Relaxed surfaces of BaSrO4 (C2/m)

Miller indices refer to the conventional cell with roughly a = 7.6 Å, b = 3.7 Å, c = 7.3 Å, beta = 118.6°. A slab's termination, or an adsorbate's site, needn't be the most stable one. Unless it was free, the lattice is the bulk crystal's, which may come from another functional.

A (100) slab (5 Ba, 20 O and 5 Sr atoms), relaxed in r2SCAN+rVV10:
30
Lattice="3.6406 0 0 0 7.3421 0 0 0 30.7829" pbc="T T F"
O 0 3.831 7.907
O 0 7.253 7.906
Ba 1.82 1.855 8.631
Sr 1.82 5.551 8.748
O 0 3.79 9.4
O 0 7.287 9.403
O 1.82 1.768 11.271
O 1.82 5.66 11.289
Sr 0 0.036 12.013
Ba 0 3.693 12.023
O 1.82 1.74 12.755
O 1.82 5.639 12.768
O 0 3.608 14.649
O 0 0.165 14.65
Sr 1.82 1.875 15.391
Ba 1.82 5.546 15.391
O 0 0.142 16.134
O 0 3.584 16.133
O 1.82 2.009 18.028
O 1.82 5.453 18.015
Ba 0 0.056 18.76
Sr 0 3.713 18.77
O 1.82 1.982 19.512
O 1.82 5.432 19.494
O 0 3.805 21.38
O 0 7.301 21.383
Sr 1.82 5.54 22.035
Ba 1.82 1.895 22.152
O 0 3.839 22.877
O 0 7.26 22.876

A (100) slab (7 Ba, 28 O and 7 Sr atoms), relaxed in r2SCAN+rVV10 with the first 10 atoms held:
42
Lattice="3.6406 0 0 0 7.3421 0 0 0 37.5299" pbc="T T F"
O 0 0.14 16.136
O 0 3.586 16.136
O 1.82 2.012 18.02
O 1.82 5.458 18.02
Ba 0 0.052 18.765
Sr 0 3.723 18.765
O 1.82 1.989 19.509
O 1.82 5.435 19.509
O 0 3.861 21.394
O 0 7.306 21.394
O 0 3.82 7.911
O 0 7.24 7.908
Ba 1.82 1.844 8.632
Sr 1.82 5.54 8.751
O 0 3.781 9.404
O 0 7.277 9.406
O 1.82 1.76 11.271
O 1.82 5.653 11.291
Sr 0 0.031 12.015
Ba 0 3.688 12.022
O 1.82 1.737 12.756
O 1.82 5.637 12.771
O 0 0.163 14.652
O 0 3.606 14.652
Sr 1.82 1.873 15.395
Ba 1.82 5.546 15.395
Ba 1.82 1.9 22.135
Sr 1.82 5.574 22.135
O 0 3.84 22.878
O 0 7.284 22.878
O 1.82 1.81 24.759
O 1.82 5.709 24.774
Sr 0 0.073 25.515
Ba 0 3.758 25.508
O 1.82 1.794 26.239
O 1.82 5.686 26.259
O 0 0.169 28.124
O 0 3.666 28.126
Sr 1.82 1.906 28.779
Ba 1.82 5.603 28.898
O 0 0.207 29.622
O 0 3.627 29.619
